Relaxed structures: R-3m SnSb2Te4(0001) on R-3m KTbS2(10-11)

7 cells of SnSb2Te4(0001) on 4 of KTbS2(10-11), with [10-10] along [01-1-1]; the film is strained by +3.8% and +0.7% in the plane and −3.0% along its normal. The learned potential PET-MAD placed the film on the substrate, for up to three pairs of terminations. DFT then relaxed up to 6 Å on each side of the interface, with the rest of the substrate held and the rest of the film rigid, and the same atoms of each slab alone.

The interface (24 K, 48 S, 28 Sb, 14 Sn, 24 Tb and 56 Te atoms), relaxed in r2SCAN+rVV10:
194
Lattice="-2.0191 7.3692 0 -14.1339 -7.3692 0 0 0 60.48" pbc="T T F"
K -12.139 -3.04 6.512
K -6.082 4.33 6.512
S -14.098 -0.859 7.345
S -6.022 -0.859 7.345
S -10.13 -0.922 7.387
S -2.054 -0.922 7.387
Tb -14.149 -6.958 8.414
Tb -8.092 0.411 8.414
Tb -12.101 0.489 8.462
Tb -4.024 0.489 8.462
S -12.135 -5.093 9.14
S -6.077 2.276 9.14
S -10.076 2.213 9.2
S -1.999 2.213 9.2
K -14.176 -2.814 9.893
K -10.052 -2.83 9.914
K -6.099 -2.814 9.893
K -3.995 4.539 9.914
S -12.125 -0.498 10.91
S -8.066 -0.498 10.899
S -4.049 -0.498 10.91
S -2.008 6.871 10.899
Tb -12.117 -6.141 11.731
Tb -10.091 1.21 11.739
Tb -6.06 1.228 11.731
Tb -2.015 1.21 11.739
S -14.134 -4.519 12.645
S -10.096 -4.519 12.645
S -8.076 2.85 12.645
S -4.038 2.85 12.645
K -12.115 -2.213 13.456
K -8.077 -2.213 13.456
K -6.057 5.156 13.456
K -2.019 5.156 13.456
S -14.134 0.093 14.267
S -10.096 0.093 14.267
S -6.057 0.093 14.267
S -2.019 0.093 14.267
Tb -14.134 -5.621 15.182
Tb -12.115 1.748 15.182
Tb -8.077 1.748 15.182
Tb -4.038 1.748 15.182
S -12.115 -3.966 16.098
S -8.076 -3.966 16.098
S -6.057 3.403 16.098
S -2.019 3.403 16.098
K -14.134 -1.66 16.909
K -10.096 -1.66 16.909
K -6.057 -1.66 16.909
K -4.038 5.71 16.909
S -14.134 -6.723 17.72
S -12.115 0.646 17.72
S -8.076 0.646 17.72
S -4.038 0.646 17.72
Tb -12.115 -5.068 18.636
Tb -10.096 2.302 18.636
Tb -6.057 2.301 18.636
Tb -2.019 2.301 18.636
S -14.134 -3.413 19.551
S -10.096 -3.413 19.551
S -8.076 3.957 19.551
S -4.038 3.957 19.551
K -12.115 -1.107 20.362
K -8.077 -1.107 20.362
K -4.038 -1.107 20.362
K -2.019 6.263 20.362
S -12.115 -6.17 21.174
S -10.096 1.2 21.174
S -6.057 1.2 21.174
S -2.019 1.2 21.174
Tb -14.128 -4.536 22.09
Tb -10.092 -4.528 22.084
Tb -8.087 2.843 22.096
Tb -4.043 2.827 22.072
S -12.106 -2.814 22.947
S -2.026 4.527 22.934
S -6.055 4.556 22.934
S -8.09 -2.81 22.965
K -14.19 -0.525 23.853
K -6.131 -0.485 23.919
K -1.961 -0.513 23.897
K -10.051 -0.486 23.976
S -14.122 -5.586 24.623
S -4.049 1.756 24.645
S -8.104 1.85 24.647
S -12.097 1.798 24.651
Tb -12.118 -3.816 25.409
Tb -2.018 3.536 25.398
Tb -6.071 3.563 25.383
Tb -8.073 -3.73 25.466
S -14.151 -2.452 26.408
S -4.023 4.957 26.398
S -10.155 -2.397 26.499
S -6.008 -2.361 26.467
K -3.993 -0.149 27.139
K -12.587 -0.032 27.059
Te -11.96 -4.695 29.45
Te -7.673 -3.634 29.468
Te -15.218 -1.46 29.497
Te -6.555 0.619 29.542
Te -2.161 1.706 29.534
Te -5.39 4.748 29.568
Te -10.743 -0.437 29.679
Sb -13.77 -6.415 31.084
Sb -11.486 2.044 31.115
Sb -7.238 3.058 31.127
Sb -12.762 -2.141 31.193
Sb -8.316 -1.173 31.224
Sb -4.028 -0.094 31.202
Sb -2.916 4.154 31.18
Te -14.554 -3.916 33.105
Te -10.242 -2.875 33.097
Te -5.876 -1.83 33.098
Te -1.589 -0.771 33.084
Te -13.41 0.243 33.074
Te -9.078 1.295 33.112
Te -4.739 2.369 33.089
Sn -12.091 -4.638 34.946
Sn -7.765 -3.586 34.946
Sn -15.264 -1.48 34.946
Sn -10.938 -0.427 34.946
Sn -6.611 0.625 34.946
Sn -2.284 1.678 34.946
Sn -5.457 4.836 34.946
Te -13.929 -6.392 36.776
Te -12.775 -2.181 36.776
Te -8.448 -1.129 36.776
Te -4.122 -0.076 36.776
Te -11.621 2.03 36.776
Te -7.295 3.083 36.776
Te -2.968 4.135 36.776
Sb -14.609 -3.938 38.706
Sb -10.282 -2.885 38.706
Sb -5.955 -1.832 38.706
Sb -1.629 -0.78 38.706
Sb -13.455 0.273 38.706
Sb -9.128 1.326 38.706
Sb -4.802 2.379 38.706
Te -12.124 -4.639 40.308
Te -7.797 -3.587 40.308
Te -15.297 -1.481 40.308
Te -10.97 -0.428 40.308
Te -6.643 0.624 40.308
Te -2.316 1.677 40.308
Te -5.489 4.835 40.308
Te -13.89 -6.387 43.266
Te -12.736 -2.176 43.266
Te -8.409 -1.123 43.266
Te -4.082 -0.071 43.266
Te -11.582 2.035 43.266
Te -7.255 3.088 43.266
Te -2.929 4.14 43.266
Sb -14.57 -3.936 44.872
Sb -10.244 -2.884 44.872
Sb -5.917 -1.831 44.872
Sb -1.59 -0.778 44.872
Sb -13.417 0.275 44.872
Sb -9.09 1.327 44.872
Sb -4.763 2.38 44.872
Te -12.084 -4.635 46.801
Te -7.757 -3.582 46.801
Te -15.257 -1.477 46.801
Te -10.93 -0.424 46.801
Te -6.603 0.629 46.801
Te -2.277 1.682 46.801
Te -5.45 4.84 46.801
Sn -13.918 -6.393 48.632
Sn -12.765 -2.182 48.632
Sn -8.438 -1.129 48.632
Sn -4.111 -0.077 48.632
Sn -11.611 2.029 48.632
Sn -7.284 3.082 48.632
Sn -2.957 4.134 48.632
Te -14.629 -3.934 50.453
Te -10.303 -2.881 50.453
Te -5.976 -1.829 50.453
Te -1.649 -0.776 50.453
Te -13.475 0.277 50.453
Te -9.149 1.33 50.453
Te -4.822 2.382 50.453
Sb -12.167 -4.639 52.402
Sb -7.841 -3.586 52.402
Sb -15.34 -1.481 52.402
Sb -11.014 -0.428 52.402
Sb -6.687 0.625 52.402
Sb -2.36 1.677 52.402
Sb -5.533 4.836 52.402
Te -14.011 -6.389 54.015
Te -12.858 -2.178 54.015
Te -8.531 -1.125 54.015
Te -4.204 -0.072 54.015
Te -11.704 2.033 54.015
Te -7.377 3.086 54.015
Te -3.05 4.139 54.015

The strained slab of R-3m SnSb2Te4(0001) alone (28 Sb, 14 Sn and 56 Te atoms), relaxed in r2SCAN+rVV10:
98
Lattice="-2.0191 7.3692 0 -14.1339 -7.3692 0 0 0 38.4" pbc="T T F"
Te -12.009 -4.67 6.963
Te -7.682 -3.617 6.963
Te -15.182 -1.512 6.964
Te -10.855 -0.459 6.963
Te -6.529 0.594 6.963
Te -2.202 1.647 6.964
Te -5.375 4.804 6.963
Sb -13.848 -6.419 8.572
Sb -12.694 -2.208 8.571
Sb -8.368 -1.155 8.571
Sb -4.041 -0.103 8.571
Sb -11.54 2.003 8.571
Sb -7.214 3.056 8.571
Sb -2.888 4.108 8.571
Te -14.563 -3.957 10.507
Te -10.236 -2.905 10.507
Te -5.91 -1.852 10.507
Te -1.583 -0.799 10.507
Te -13.41 0.254 10.507
Te -9.082 1.306 10.507
Te -4.756 2.358 10.507
Sn -12.099 -4.657 12.356
Sn -7.773 -3.605 12.356
Sn -15.272 -1.499 12.356
Sn -10.946 -0.446 12.356
Sn -6.619 0.606 12.356
Sn -2.292 1.659 12.356
Sn -5.465 4.817 12.356
Te -13.937 -6.411 14.186
Te -12.783 -2.2 14.186
Te -8.456 -1.147 14.186
Te -4.129 -0.095 14.186
Te -11.629 2.011 14.186
Te -7.302 3.064 14.186
Te -2.976 4.116 14.186
Sb -14.617 -3.957 16.116
Sb -10.29 -2.904 16.116
Sb -5.963 -1.851 16.116
Sb -1.636 -0.798 16.116
Sb -13.463 0.254 16.116
Sb -9.136 1.307 16.116
Sb -4.809 2.36 16.116
Te -12.131 -4.658 17.718
Te -7.805 -3.606 17.718
Te -15.304 -1.5 17.718
Te -10.978 -0.447 17.718
Te -6.651 0.605 17.718
Te -2.324 1.658 17.718
Te -5.497 4.816 17.718
Te -13.897 -6.406 20.676
Te -12.744 -2.195 20.676
Te -8.417 -1.142 20.676
Te -4.09 -0.089 20.676
Te -11.59 2.016 20.676
Te -7.263 3.069 20.676
Te -2.936 4.122 20.676
Sb -14.578 -3.955 22.282
Sb -10.251 -2.902 22.282
Sb -5.925 -1.85 22.282
Sb -1.598 -0.797 22.282
Sb -13.424 0.256 22.282
Sb -9.098 1.308 22.282
Sb -4.771 2.361 22.282
Te -12.092 -4.654 24.212
Te -7.765 -3.601 24.212
Te -15.265 -1.495 24.212
Te -10.938 -0.443 24.212
Te -6.611 0.61 24.212
Te -2.284 1.663 24.212
Te -5.457 4.821 24.212
Sn -13.926 -6.412 26.042
Sn -12.772 -2.201 26.042
Sn -8.446 -1.148 26.042
Sn -4.119 -0.096 26.042
Sn -11.619 2.01 26.042
Sn -7.292 3.063 26.042
Sn -2.965 4.116 26.042
Te -14.637 -3.953 27.864
Te -10.31 -2.9 27.864
Te -5.984 -1.847 27.864
Te -1.657 -0.795 27.864
Te -13.483 0.258 27.864
Te -9.157 1.311 27.864
Te -4.83 2.364 27.864
Sb -12.175 -4.658 29.812
Sb -7.848 -3.605 29.812
Sb -15.348 -1.5 29.812
Sb -11.021 -0.447 29.812
Sb -6.695 0.606 29.812
Sb -2.368 1.658 29.812
Sb -5.541 4.817 29.812
Te -14.019 -6.408 31.425
Te -12.865 -2.197 31.425
Te -8.539 -1.144 31.425
Te -4.212 -0.091 31.425
Te -11.712 2.014 31.425
Te -7.385 3.067 31.425
Te -3.058 4.12 31.425
